Relaxed structures from a DFT study of Mn at the coincidence interface of Cu(111) with Ta-terminated trigonal Ta2N(0001)

They can include metastable forms and reference structures, such as a clean host or a free molecule. Learned potentials proposed many of the starting structures, and made any amorphous part.

A periodic cell (Cu90MnN18Ta36, net moment 3.7 μB), relaxed in r2SCAN with the first 31 atoms held:
145
Lattice="8.849 2.1896 0 -6.3207 6.5687 0 0 0 24.4581" pbc="T T T"
N 0.414 4.614 19.546
N 3.371 5.349 19.546
N 1.256 7.543 19.546
N -0.437 1.718 19.59
N 2.528 2.434 19.555
N 5.494 3.158 19.59
N -2.545 3.871 19.59
N -4.647 6.081 19.555
N -1.689 6.802 19.555
Ta 1.271 1.219 20.847
Ta 4.208 1.929 20.847
Ta -2.966 5.6 20.847
Ta 7.206 2.64 20.903
Ta -0.844 3.46 20.903
Ta 2.095 4.14 20.853
Ta 4.999 4.837 20.903
Ta 0.005 6.324 20.853
Ta 2.941 7.042 20.853
Cu 0.53 4.938 23.033
Cu 3.032 5.288 23.033
Cu -3.376 7.295 23.031
Cu 1.479 7.28 23.033
Cu 0.284 0.52 23.115
Cu 1.645 2.766 23.072
Cu 4.096 3.133 23.115
Cu -1.868 5.094 23.115
Cu -4.493 5.151 23.072
Cu -0.961 7.4 23.072
Cu -0.794 2.678 23.284
Cu 6.504 2.988 23.284
Cu 5.651 5.271 23.284
Cu 2.96 2.18 0.717
Cu 1.738 4.362 0.68
Cu 0.381 6.524 0.68
Cu -4.639 6.579 0.717
Cu -2.121 6.557 0.717
Cu 2.931 6.619 0.681
Cu 0.466 2.138 0.806
Cu 5.41 2.17 0.806
Cu 7.941 2.175 0.758
Cu -0.804 4.327 0.758
Cu -3.355 4.44 0.806
Cu 4.232 4.436 0.758
Cu 6.739 4.376 0.88
Cu -0.831 1.447 2.843
Cu 4.203 1.44 2.824
Cu 1.701 1.452 2.824
Cu 2.951 3.643 2.795
Cu 5.463 3.634 2.843
Cu -2.11 3.659 2.844
Cu 0.437 3.65 2.813
Cu -3.378 5.849 2.825
Cu -0.845 5.83 2.795
Cu 1.685 5.832 2.77
Cu 4.199 5.844 2.812
Cu 0.418 8.003 2.812
Cu 2.947 8.025 2.794
Cu 0.42 0.715 4.873
Cu -0.846 2.918 4.875
Cu 1.681 2.92 4.875
Cu 4.209 2.912 4.875
Cu 6.75 2.906 4.873
Cu -4.643 5.091 4.873
Cu -2.103 5.101 4.875
Cu 0.425 5.106 4.886
Cu 2.941 5.098 4.885
Cu 5.471 5.091 4.874
Cu -3.372 7.289 4.878
Cu -0.834 7.286 4.874
Cu 1.689 7.281 4.883
Cu 0.4 2.187 6.914
Cu 2.956 2.196 6.908
Cu 5.497 2.189 6.912
Cu -3.371 4.341 6.911
Cu 6.741 4.365 6.933
Cu -2.095 6.54 6.906
Cu -4.655 6.553 6.905
Cu 7.989 2.175 6.953
Cu -0.834 4.352 6.955
Cu 1.689 4.369 6.986
Cu 4.219 4.38 6.956
Cu 0.42 6.551 6.984
Cu 2.944 6.558 6.982
Cu 4.269 1.43 8.885
Cu 1.674 1.5 8.888
Cu -3.415 5.785 8.883
Cu -0.86 1.477 9.013
Cu -2.128 3.603 9.01
Cu 5.513 3.633 9.014
Cu 3.042 3.656 9.03
Cu -0.874 5.731 9.027
Cu 2.882 8.086 9.022
Cu 0.459 3.609 9.071
Cu 1.682 5.826 9.089
Cu 4.213 5.87 9.068
Cu 0.381 7.995 9.069
Mn -3.361 7.281 10.81
Cu 0.497 1.093 11.096
Cu 4.5 2.662 11.1
Cu 2.035 3.009 11.128
Cu -2.466 4.967 11.09
Cu -4.9 5.349 11.116
Cu -0.919 6.935 11.122
Cu 6.892 2.915 11.162
Cu -0.922 3.034 11.16
Cu 0.484 4.969 11.192
Cu 5.395 4.968 11.157
Cu 3.018 5.222 11.191
Cu 1.546 7.3 11.189
Ta 2.934 0.735 13.325
Ta 3.752 3.68 13.345
Ta -1.238 5.119 13.344
Ta 2.503 8.72 13.347
Ta 5.915 1.487 13.357
Ta 0.792 2.934 13.355
Ta 6.728 4.38 13.379
Ta 1.673 5.839 13.386
Ta 4.632 6.529 13.352
N 2.51 2.433 14.641
N -4.641 6.079 14.638
N -1.697 6.821 14.639
N -0.432 1.688 14.654
N 5.451 3.172 14.655
N -2.526 3.906 14.654
N 0.411 4.622 14.679
N 3.362 5.357 14.679
N 1.249 7.544 14.678
Ta 1.252 1.219 15.923
Ta 4.201 1.951 15.923
Ta 7.151 2.683 15.94
Ta -0.856 3.409 15.939
Ta 2.097 4.135 15.938
Ta 5.049 4.87 15.939
Ta -2.959 5.602 15.922
Ta -0.015 6.332 15.937
Ta 2.942 7.063 15.939
Ta 5.892 1.459 18.289
Ta 8.844 2.19 18.29
Ta 0.834 2.909 18.288
Ta 3.792 3.64 18.291
Ta 6.736 4.373 18.311
Ta -1.275 5.099 18.29
Ta 1.679 5.833 18.282
Ta 4.634 6.562 18.288
Ta -3.376 7.292 18.28

A slab (Cu90MnN18Ta36, net moment 4.1 μB), relaxed in r2SCAN with the first 31 atoms held:
145
Lattice="8.849 2.1896 0 -6.3207 6.5687 0 0 0 35.14" pbc="T T F"
N -0.431 1.711 12.709
N 2.533 2.427 12.674
N 5.499 3.151 12.709
N -2.539 3.864 12.709
N 0.419 4.607 12.664
N 3.376 5.342 12.664
N -4.642 6.074 12.674
N -1.684 6.795 12.674
N 1.262 7.536 12.664
Ta 1.276 1.212 13.966
Ta 4.213 1.922 13.966
Ta 7.211 2.633 14.022
Ta -0.839 3.453 14.022
Ta 2.1 4.133 13.972
Ta 5.005 4.83 14.022
Ta -2.961 5.592 13.966
Ta 0.01 6.317 13.972
Ta 2.946 7.035 13.972
Cu 0.289 0.513 16.234
Cu 1.651 2.758 16.191
Cu 4.101 3.126 16.234
Cu 0.535 4.931 16.152
Cu -4.488 5.143 16.191
Cu -1.862 5.087 16.234
Cu 3.038 5.28 16.152
Cu -3.371 7.288 16.15
Cu 1.484 7.273 16.152
Cu -0.956 7.393 16.191
Cu -0.789 2.671 16.403
Cu 6.509 2.981 16.403
Cu 5.657 5.264 16.403
Ta 0.841 2.912 6.503
Ta 3.793 3.642 6.503
Ta 6.742 4.372 6.499
Ta -1.265 5.1 6.503
Ta 1.685 5.831 6.508
Ta 4.635 6.56 6.503
Ta -3.372 7.291 6.502
Ta -0.421 8.022 6.503
Ta 2.527 8.752 6.503
N -0.424 1.694 7.779
N 2.528 2.423 7.778
N 5.48 3.155 7.78
N -2.527 3.881 7.779
N 0.42 4.611 7.78
N 3.374 5.343 7.78
N -4.635 6.073 7.779
N -1.686 6.803 7.779
N 1.263 7.535 7.78
Ta 1.264 1.208 9.039
Ta 4.214 1.937 9.039
Ta 7.163 2.667 9.043
Ta -0.842 3.396 9.043
Ta 2.108 4.127 9.042
Ta 5.057 4.857 9.043
Ta -2.95 5.586 9.039
Ta 0 6.315 9.041
Ta 2.949 7.047 9.042
Ta 0.839 2.905 11.396
Ta 3.797 3.634 11.398
Ta 6.742 4.368 11.417
Ta -1.27 5.096 11.397
Ta 1.685 5.828 11.388
Ta 4.64 6.555 11.396
Ta -3.371 7.287 11.389
Ta -0.422 8.023 11.396
Ta 2.53 8.753 11.397
Cu 2.961 2.172 18.295
Cu 7.943 2.168 18.339
Cu -0.801 4.318 18.339
Cu 1.741 4.352 18.255
Cu 4.237 4.428 18.339
Cu 0.381 6.518 18.255
Cu -4.634 6.569 18.296
Cu -2.118 6.552 18.295
Cu 2.936 6.612 18.256
Cu 0.467 2.126 18.39
Cu 5.411 2.167 18.389
Cu -3.347 4.431 18.391
Cu 6.743 4.368 18.469
Cu 1.685 5.823 20.331
Cu -0.831 1.436 20.442
Cu 1.703 1.436 20.41
Cu 4.197 1.435 20.409
Cu 0.438 3.634 20.392
Cu 2.953 3.632 20.372
Cu 5.464 3.63 20.442
Cu -2.105 3.65 20.442
Cu -3.372 5.844 20.41
Cu -0.846 5.822 20.373
Cu 4.205 5.84 20.392
Cu 0.413 7.999 20.392
Cu 2.95 8.018 20.373
Cu 0.421 5.093 22.438
Cu 2.942 5.088 22.437
Cu 1.686 7.272 22.437
Cu 0.425 0.7 22.475
Cu -0.841 2.901 22.481
Cu 1.684 2.893 22.454
Cu 4.202 2.898 22.475
Cu 6.74 2.892 22.48
Cu -4.633 5.091 22.454
Cu -2.105 5.098 22.476
Cu 5.471 5.09 22.481
Cu -3.374 7.278 22.484
Cu -0.851 7.281 22.454
Cu 0.417 2.162 24.533
Cu 2.942 2.169 24.537
Cu 5.467 2.174 24.534
Cu 8.002 2.159 24.533
Cu 1.679 4.349 24.506
Cu -3.369 4.363 24.534
Cu -0.839 4.365 24.533
Cu 4.2 4.364 24.534
Cu 6.737 4.359 24.539
Cu -4.636 6.547 24.537
Cu -2.111 6.553 24.537
Cu 0.408 6.556 24.506
Cu 2.955 6.553 24.506
Cu -0.856 1.428 26.591
Cu 1.685 1.44 26.594
Cu 4.209 1.427 26.594
Cu -2.105 3.623 26.592
Cu 0.407 3.6 26.595
Cu 2.961 3.607 26.597
Cu 5.467 3.634 26.592
Cu -3.385 5.816 26.595
Cu -0.873 5.806 26.597
Mn 1.679 5.814 26.631
Cu 4.231 5.82 26.597
Cu 0.398 8.023 26.595
Cu 2.948 8.028 26.598
Cu 0.417 0.714 28.639
Cu -0.855 2.889 28.64
Cu 1.68 2.899 28.636
Cu 4.215 2.885 28.638
Cu 6.734 2.899 28.64
Cu -4.648 5.08 28.637
Cu -2.124 5.08 28.639
Cu 5.478 5.08 28.641
Cu -3.378 7.272 28.637
Cu -0.844 7.267 28.635
Cu 0.401 5.074 28.696
Cu 2.956 5.073 28.696
Cu 1.68 7.288 28.696

A slab (Cu90MnN18Ta36, net moment 4.5 μB), relaxed in r2SCAN with the first 31 atoms held:
145
Lattice="8.849 2.1896 0 -6.3207 6.5687 0 0 0 35.14" pbc="T T F"
N -0.431 1.711 12.709
N 2.533 2.427 12.674
N 5.499 3.151 12.709
N -2.539 3.864 12.709
N 0.419 4.607 12.664
N 3.376 5.342 12.664
N -4.642 6.074 12.674
N -1.684 6.795 12.674
N 1.262 7.536 12.664
Ta 1.276 1.212 13.966
Ta 4.213 1.922 13.966
Ta 7.211 2.633 14.022
Ta -0.839 3.453 14.022
Ta 2.1 4.133 13.972
Ta 5.005 4.83 14.022
Ta -2.961 5.592 13.966
Ta 0.01 6.317 13.972
Ta 2.946 7.035 13.972
Cu 0.289 0.513 16.234
Cu 1.651 2.758 16.191
Cu 4.101 3.126 16.234
Cu 0.535 4.931 16.152
Cu -4.488 5.143 16.191
Cu -1.862 5.087 16.234
Cu 3.038 5.28 16.152
Cu -3.371 7.288 16.15
Cu 1.484 7.273 16.152
Cu -0.956 7.393 16.191
Cu -0.789 2.671 16.403
Cu 6.509 2.981 16.403
Cu 5.657 5.264 16.403
Ta 0.841 2.912 6.503
Ta 3.794 3.642 6.503
Ta 6.742 4.372 6.499
Ta -1.265 5.1 6.503
Ta 1.685 5.832 6.508
Ta 4.636 6.56 6.503
Ta -3.371 7.291 6.502
Ta -0.421 8.022 6.503
Ta 2.527 8.752 6.503
N -0.424 1.694 7.779
N 2.529 2.424 7.778
N 5.48 3.156 7.78
N -2.527 3.881 7.779
N 0.42 4.611 7.78
N 3.374 5.343 7.78
N -4.635 6.074 7.779
N -1.686 6.803 7.779
N 1.263 7.536 7.78
Ta 1.264 1.208 9.039
Ta 4.215 1.937 9.039
Ta 7.163 2.667 9.043
Ta -0.842 3.396 9.043
Ta 2.109 4.127 9.042
Ta 5.058 4.857 9.043
Ta -2.95 5.586 9.039
Ta 0 6.315 9.042
Ta 2.949 7.047 9.041
Ta 0.839 2.905 11.396
Ta 3.797 3.634 11.398
Ta 6.742 4.368 11.417
Ta -1.269 5.096 11.397
Ta 1.685 5.828 11.387
Ta 4.64 6.555 11.396
Ta -3.371 7.287 11.389
Ta -0.422 8.023 11.396
Ta 2.53 8.753 11.397
Cu 2.962 2.171 18.297
Cu 7.942 2.167 18.339
Cu -0.801 4.318 18.339
Cu 1.741 4.352 18.255
Cu 4.237 4.428 18.339
Cu 0.381 6.518 18.255
Cu -4.634 6.57 18.298
Cu -2.119 6.551 18.297
Cu 2.936 6.612 18.256
Cu 0.467 2.126 18.389
Cu 5.411 2.166 18.389
Cu -3.348 4.432 18.39
Cu 6.743 4.368 18.468
Cu 1.685 5.823 20.331
Cu -0.83 1.435 20.439
Cu 1.704 1.438 20.414
Cu 4.199 1.431 20.413
Cu 0.44 3.634 20.391
Cu 2.953 3.631 20.372
Cu 5.463 3.628 20.438
Cu -2.105 3.651 20.439
Cu -3.375 5.843 20.415
Cu -0.847 5.821 20.373
Cu 4.204 5.84 20.391
Cu 0.412 7.997 20.391
Cu 2.949 8.018 20.373
Cu 0.422 5.092 22.438
Cu 2.942 5.087 22.438
Cu 1.685 7.27 22.437
Cu 0.427 0.701 22.473
Cu -0.84 2.9 22.473
Cu 1.686 2.897 22.462
Cu 4.202 2.894 22.473
Cu 6.74 2.89 22.472
Cu -4.639 5.088 22.461
Cu -2.108 5.097 22.474
Cu 5.471 5.089 22.473
Cu -3.374 7.277 22.491
Cu -0.847 7.274 22.462
Cu 0.418 2.166 24.529
Cu 2.942 2.169 24.543
Cu 5.471 2.168 24.53
Cu 8.004 2.162 24.522
Cu -3.375 4.359 24.529
Cu -0.844 4.362 24.521
Cu 1.68 4.359 24.515
Cu 4.203 4.358 24.521
Cu 6.737 4.357 24.524
Cu -4.638 6.545 24.544
Cu 0.418 6.547 24.515
Cu 2.944 6.546 24.515
Cu -2.11 6.55 24.543
Cu -0.852 1.431 26.575
Cu 1.682 1.428 26.608
Cu 4.201 1.43 26.608
Cu -2.112 3.621 26.575
Cu 0.411 3.623 26.576
Cu 2.939 3.621 26.585
Cu 5.47 3.624 26.575
Cu -3.377 5.815 26.609
Cu -0.849 5.814 26.585
Cu 1.678 5.811 26.579
Cu 4.205 5.808 26.577
Cu 0.418 8.002 26.576
Cu 2.945 7.999 26.586
Cu 0.377 0.691 28.629
Cu -0.847 2.878 28.621
Cu 1.655 2.917 28.629
Cu 4.216 2.926 28.628
Cu 6.722 2.893 28.621
Cu -4.656 5.045 28.63
Cu -2.088 5.052 28.629
Cu 0.413 5.087 28.627
Cu 2.935 5.073 28.628
Cu 5.478 5.088 28.622
Cu -0.814 7.274 28.628
Cu 1.687 7.265 28.627
Mn -3.379 7.268 28.874

A slab (Cu91MnN18Ta36, net moment 4.1 μB), relaxed in r2SCAN with the first 31 atoms held:
146
Lattice="8.849 2.1896 0 -6.3207 6.5687 0 0 0 35.14" pbc="T T F"
N -0.431 1.711 12.709
N 2.533 2.427 12.674
N 5.499 3.151 12.709
N -2.539 3.864 12.709
N 0.419 4.607 12.664
N 3.376 5.342 12.664
N -4.642 6.074 12.674
N -1.684 6.795 12.674
N 1.262 7.536 12.664
Ta 1.276 1.212 13.966
Ta 4.213 1.922 13.966
Ta 7.211 2.633 14.022
Ta -0.839 3.453 14.022
Ta 2.1 4.133 13.972
Ta 5.005 4.83 14.022
Ta -2.961 5.592 13.966
Ta 0.01 6.317 13.972
Ta 2.946 7.035 13.972
Cu 0.289 0.513 16.234
Cu 1.651 2.758 16.191
Cu 4.101 3.126 16.234
Cu 0.535 4.931 16.152
Cu -4.488 5.143 16.191
Cu -1.862 5.087 16.234
Cu 3.038 5.28 16.152
Cu -3.371 7.288 16.15
Cu 1.484 7.273 16.152
Cu -0.956 7.393 16.191
Cu -0.789 2.671 16.403
Cu 6.509 2.981 16.403
Cu 5.657 5.264 16.403
Mn 7.455 2.945 4.366
Ta 0.833 2.904 6.473
Ta 3.786 3.637 6.495
Ta 6.723 4.386 6.485
Ta -1.265 5.098 6.495
Ta 1.68 5.823 6.5
Ta 4.634 6.558 6.509
Ta -3.372 7.29 6.494
Ta -0.426 8.016 6.465
Ta 2.542 8.732 6.488
N -0.427 1.691 7.771
N 2.521 2.428 7.774
N 5.476 3.143 7.772
N -2.53 3.909 7.795
N 0.425 4.604 7.776
N 3.367 5.336 7.783
N -4.607 6.07 7.793
N -1.69 6.798 7.777
N 1.251 7.532 7.772
Ta 1.266 1.21 9.043
Ta 4.214 1.937 9.042
Ta 7.162 2.666 9.037
Ta -0.84 3.398 9.046
Ta 5.057 4.857 9.043
Ta 0 6.315 9.045
Ta 2.949 7.047 9.041
Ta 2.107 4.126 9.051
Ta -2.946 5.59 9.065
Ta 0.839 2.905 11.398
Ta 3.798 3.634 11.398
Ta 6.742 4.367 11.417
Ta -1.267 5.095 11.406
Ta 1.686 5.829 11.389
Ta 4.639 6.554 11.398
Ta -3.372 7.29 11.397
Ta -0.421 8.023 11.396
Ta 2.53 8.752 11.397
Cu 2.962 2.171 18.296
Cu 7.943 2.167 18.339
Cu -0.801 4.318 18.339
Cu 1.741 4.352 18.255
Cu 4.237 4.428 18.339
Cu 0.381 6.518 18.255
Cu -4.634 6.57 18.297
Cu -2.119 6.551 18.297
Cu 2.936 6.612 18.256
Cu 0.467 2.125 18.389
Cu 5.411 2.166 18.389
Cu -3.347 4.431 18.39
Cu 6.743 4.368 18.468
Cu 1.685 5.823 20.332
Cu -0.831 1.435 20.44
Cu 1.703 1.438 20.412
Cu 4.199 1.432 20.412
Cu -2.105 3.65 20.44
Cu 0.438 3.634 20.392
Cu 2.952 3.631 20.372
Cu 5.463 3.629 20.439
Cu -3.375 5.842 20.413
Cu -0.847 5.821 20.373
Cu 4.204 5.839 20.392
Cu 0.412 7.997 20.391
Cu 2.949 8.017 20.373
Cu 0.42 5.092 22.439
Cu 2.941 5.086 22.438
Cu 1.685 7.271 22.438
Cu 0.425 0.701 22.472
Cu -0.841 2.9 22.476
Cu 1.684 2.898 22.46
Cu 4.202 2.895 22.473
Cu 6.739 2.891 22.475
Cu -4.64 5.088 22.46
Cu -2.109 5.097 22.473
Cu 5.471 5.089 22.476
Cu -3.374 7.277 22.485
Cu -0.847 7.276 22.461
Cu 0.417 2.166 24.531
Cu 2.941 2.17 24.536
Cu 5.47 2.169 24.531
Cu 8.002 2.162 24.525
Cu -3.376 4.359 24.531
Cu -0.845 4.361 24.524
Cu 1.678 4.359 24.515
Cu 4.203 4.359 24.524
Cu 6.736 4.357 24.532
Cu -4.64 6.544 24.536
Cu 0.417 6.548 24.515
Cu 2.943 6.545 24.515
Cu -2.111 6.55 24.536
Cu -0.851 1.428 26.584
Cu 1.676 1.43 26.59
Cu 4.205 1.432 26.59
Cu -2.113 3.622 26.584
Cu 0.413 3.621 26.581
Cu 2.938 3.622 26.584
Cu 5.466 3.623 26.584
Cu -3.378 5.81 26.591
Cu -0.849 5.812 26.583
Cu 1.677 5.811 26.577
Cu 4.204 5.811 26.582
Cu 0.413 8 26.582
Cu 2.942 7.997 26.584
Cu 0.412 0.697 28.628
Cu -0.851 2.888 28.624
Cu 1.676 2.888 28.627
Cu 4.204 2.89 28.627
Cu 6.732 2.889 28.624
Cu -4.644 5.077 28.627
Cu -2.114 5.078 28.627
Cu 0.414 5.078 28.623
Cu 2.94 5.078 28.624
Cu 5.469 5.079 28.625
Cu -3.379 7.267 28.632
Cu -0.85 7.268 28.626
Cu 1.677 7.267 28.624

A slab (Cu91MnN18Ta36, net moment 4.8 μB), relaxed in r2SCAN with the first 31 atoms held:
146
Lattice="8.849 2.1896 0 -6.3207 6.5687 0 0 0 35.14" pbc="T T F"
N -0.431 1.711 12.709
N 2.533 2.427 12.674
N 5.499 3.151 12.709
N -2.539 3.864 12.709
N 0.419 4.607 12.664
N 3.376 5.342 12.664
N -4.642 6.074 12.674
N -1.684 6.795 12.674
N 1.262 7.536 12.664
Ta 1.276 1.212 13.966
Ta 4.213 1.922 13.966
Ta 7.211 2.633 14.022
Ta -0.839 3.453 14.022
Ta 2.1 4.133 13.972
Ta 5.005 4.83 14.022
Ta -2.961 5.592 13.966
Ta 0.01 6.317 13.972
Ta 2.946 7.035 13.972
Cu 0.289 0.513 16.234
Cu 1.651 2.758 16.191
Cu 4.101 3.126 16.234
Cu 0.535 4.931 16.152
Cu -4.488 5.143 16.191
Cu -1.862 5.087 16.234
Cu 3.038 5.28 16.152
Cu -3.371 7.288 16.15
Cu 1.484 7.273 16.152
Cu -0.956 7.393 16.191
Cu -0.789 2.671 16.403
Cu 6.509 2.981 16.403
Cu 5.657 5.264 16.403
Ta 0.841 2.912 6.503
Ta 3.793 3.642 6.503
Ta 6.741 4.372 6.499
Ta -1.265 5.1 6.503
Ta 1.685 5.831 6.508
Ta 4.635 6.56 6.503
Ta -3.372 7.291 6.502
Ta -0.421 8.022 6.503
Ta 2.526 8.752 6.503
N -0.424 1.694 7.779
N 2.528 2.424 7.778
N 5.48 3.156 7.779
N -2.528 3.881 7.779
N 0.42 4.611 7.78
N 3.374 5.343 7.78
N -4.635 6.074 7.779
N -1.686 6.803 7.779
N 1.263 7.536 7.78
Ta 1.264 1.208 9.039
Ta 4.214 1.937 9.039
Ta 7.163 2.667 9.043
Ta -0.842 3.396 9.043
Ta 2.108 4.127 9.042
Ta 5.057 4.857 9.043
Ta -2.95 5.586 9.039
Ta 0 6.315 9.041
Ta 2.949 7.047 9.041
Ta 0.839 2.905 11.396
Ta 3.796 3.634 11.398
Ta 6.742 4.368 11.417
Ta -1.27 5.096 11.397
Ta 1.685 5.828 11.388
Ta 4.64 6.555 11.396
Ta -3.371 7.287 11.389
Ta -0.422 8.023 11.396
Ta 2.53 8.752 11.397
Cu 2.961 2.17 18.296
Cu 7.942 2.169 18.34
Cu -0.801 4.318 18.34
Cu 1.739 4.352 18.255
Cu 4.236 4.428 18.339
Cu 0.379 6.519 18.255
Cu -4.634 6.571 18.298
Cu -2.119 6.551 18.296
Cu 2.935 6.613 18.254
Cu 0.465 2.126 18.39
Cu 5.41 2.167 18.388
Cu -3.347 4.431 18.391
Cu 6.742 4.369 18.469
Cu 1.683 5.823 20.329
Cu -0.833 1.437 20.444
Cu 1.702 1.438 20.413
Cu 4.199 1.432 20.412
Cu -2.104 3.65 20.444
Cu 0.436 3.633 20.396
Cu 2.95 3.629 20.37
Cu 5.462 3.629 20.44
Cu -3.373 5.842 20.412
Cu -0.848 5.822 20.374
Cu 4.204 5.839 20.389
Cu 0.411 8 20.39
Cu 2.949 8.019 20.37
Cu 0.418 5.091 22.44
Cu 2.938 5.083 22.43
Cu 1.683 7.272 22.43
Cu 0.424 0.701 22.474
Cu -0.843 2.9 22.489
Cu 1.681 2.894 22.465
Cu 4.198 2.893 22.473
Cu 6.736 2.893 22.48
Cu -4.638 5.087 22.453
Cu -2.107 5.096 22.479
Cu 5.47 5.088 22.478
Cu -3.373 7.274 22.486
Cu -0.847 7.277 22.461
Cu 0.415 2.162 24.547
Cu 2.936 2.162 24.541
Cu 5.463 2.173 24.536
Cu 7.999 2.164 24.521
Cu -3.374 4.357 24.529
Cu -0.845 4.36 24.541
Cu 1.674 4.355 24.511
Cu 4.198 4.356 24.52
Cu 6.733 4.357 24.549
Cu -4.638 6.542 24.532
Cu -2.105 6.55 24.542
Cu 0.415 6.55 24.511
Cu 2.942 6.544 24.492
Cu -0.852 1.423 26.605
Cu 1.669 1.417 26.609
Cu 4.202 1.431 26.599
Cu -2.12 3.622 26.605
Cu 0.414 3.623 26.602
Cu 2.931 3.613 26.574
Cu 5.456 3.632 26.602
Cu -3.372 5.809 26.584
Cu -0.838 5.812 26.602
Cu 1.677 5.811 26.555
Cu 4.198 5.812 26.562
Cu 0.405 8.006 26.572
Cu 2.939 7.993 26.563
Cu -0.854 2.885 28.638
Cu 1.669 2.874 28.64
Cu 4.196 2.884 28.639
Cu 6.72 2.896 28.637
Cu 2.937 5.044 28.605
Cu -4.621 5.088 28.61
Cu -2.104 5.079 28.64
Cu -3.377 7.263 28.644
Cu -0.855 7.273 28.637
Cu 1.646 7.282 28.6
Cu 0.406 0.674 28.671
Cu 0.431 5.084 28.668
Cu 5.451 5.089 28.667
Mn 2.92 6.535 30.579

A slab (Cu91MnN18Ta36, net moment 4.9 μB), relaxed in r2SCAN with the first 31 atoms held:
146
Lattice="8.849 2.1896 0 -6.3207 6.5687 0 0 0 35.14" pbc="T T F"
N -0.431 1.711 12.709
N 2.533 2.427 12.674
N 5.499 3.151 12.709
N -2.539 3.864 12.709
N 0.419 4.607 12.664
N 3.376 5.342 12.664
N -4.642 6.074 12.674
N -1.684 6.795 12.674
N 1.262 7.536 12.664
Ta 1.276 1.212 13.966
Ta 4.213 1.922 13.966
Ta 7.211 2.633 14.022
Ta -0.839 3.453 14.022
Ta 2.1 4.133 13.972
Ta 5.005 4.83 14.022
Ta -2.961 5.592 13.966
Ta 0.01 6.317 13.972
Ta 2.946 7.035 13.972
Cu 0.289 0.513 16.234
Cu 1.651 2.758 16.191
Cu 4.101 3.126 16.234
Cu 0.535 4.931 16.152
Cu -4.488 5.143 16.191
Cu -1.862 5.087 16.234
Cu 3.038 5.28 16.152
Cu -3.371 7.288 16.15
Cu 1.484 7.273 16.152
Cu -0.956 7.393 16.191
Cu -0.789 2.671 16.403
Cu 6.509 2.981 16.403
Cu 5.657 5.264 16.403
Ta 0.841 2.912 6.503
Ta 3.794 3.642 6.502
Ta 6.741 4.372 6.499
Ta -1.265 5.1 6.503
Ta 1.685 5.831 6.508
Ta 4.635 6.56 6.503
Ta -3.372 7.291 6.502
Ta -0.421 8.022 6.503
Ta 2.526 8.752 6.503
N -0.424 1.694 7.779
N 2.528 2.424 7.778
N 5.48 3.156 7.779
N -2.528 3.881 7.779
N 0.42 4.611 7.78
N 3.374 5.343 7.78
N -4.635 6.074 7.779
N -1.686 6.803 7.778
N 1.263 7.536 7.78
Ta 1.264 1.207 9.039
Ta 4.215 1.937 9.039
Ta 7.163 2.667 9.043
Ta -0.842 3.396 9.043
Ta 2.109 4.127 9.042
Ta 5.057 4.857 9.043
Ta -2.95 5.586 9.039
Ta 0 6.315 9.041
Ta 2.949 7.047 9.042
Ta 0.839 2.905 11.396
Ta 3.797 3.634 11.398
Ta 6.742 4.368 11.417
Ta -1.27 5.096 11.397
Ta 1.686 5.827 11.387
Ta 4.64 6.555 11.396
Ta -3.371 7.287 11.389
Ta -0.422 8.022 11.396
Ta 2.53 8.753 11.397
Cu 2.962 2.17 18.295
Cu 7.943 2.168 18.341
Cu -0.8 4.319 18.339
Cu 1.741 4.352 18.254
Cu 4.238 4.428 18.338
Cu 0.38 6.519 18.256
Cu -4.634 6.569 18.298
Cu -2.119 6.55 18.297
Cu 2.935 6.613 18.256
Cu 0.466 2.125 18.389
Cu 5.412 2.166 18.389
Cu -3.346 4.431 18.39
Cu 6.744 4.368 18.468
Cu 1.684 5.824 20.33
Cu -0.831 1.435 20.443
Cu 1.702 1.435 20.41
Cu 4.199 1.43 20.41
Cu 0.438 3.634 20.39
Cu 2.953 3.63 20.368
Cu 5.465 3.63 20.438
Cu -2.102 3.651 20.442
Cu -3.375 5.839 20.414
Cu -0.849 5.822 20.374
Cu 4.205 5.84 20.39
Cu 0.412 7.998 20.395
Cu 2.949 8.017 20.377
Cu 0.417 5.093 22.436
Cu 2.94 5.086 22.43
Cu 1.683 7.27 22.442
Cu 0.426 0.699 22.477
Cu -0.84 2.901 22.483
Cu 1.683 2.895 22.453
Cu 4.203 2.893 22.465
Cu 6.74 2.892 22.481
Cu -4.639 5.084 22.465
Cu -2.109 5.095 22.481
Cu 5.474 5.09 22.474
Cu -3.375 7.271 22.482
Cu -0.849 7.275 22.465
Cu 0.419 2.164 24.534
Cu 2.94 2.163 24.52
Cu 5.468 2.17 24.533
Cu 8.001 2.161 24.533
Cu -3.374 4.357 24.541
Cu -0.846 4.362 24.535
Cu 1.673 4.36 24.498
Cu 4.205 4.36 24.508
Cu 6.739 4.359 24.54
Cu -4.639 6.538 24.543
Cu -2.113 6.546 24.547
Cu 0.412 6.547 24.52
Cu 2.941 6.542 24.516
Cu 2.936 3.621 26.543
Cu -0.848 1.43 26.594
Cu 1.682 1.425 26.588
Cu 4.199 1.431 26.587
Cu -2.118 3.619 26.605
Cu 0.414 3.623 26.58
Cu 5.464 3.629 26.582
Cu -3.378 5.812 26.612
Cu -0.847 5.808 26.604
Cu 1.669 5.806 26.571
Cu 4.205 5.807 26.579
Cu 0.407 8.002 26.59
Cu 2.94 7.99 26.593
Cu 0.408 0.693 28.636
Cu -0.863 2.886 28.637
Cu 1.648 2.871 28.613
Cu 4.229 2.872 28.61
Cu 6.733 2.886 28.632
Cu -4.641 5.084 28.641
Cu -2.116 5.077 28.644
Cu 2.937 5.111 28.602
Cu -0.848 7.258 28.638
Cu 1.673 7.268 28.631
Cu 0.426 5.065 28.665
Cu 5.449 5.07 28.668
Cu -3.379 7.283 28.673
Mn 2.946 3.634 30.58
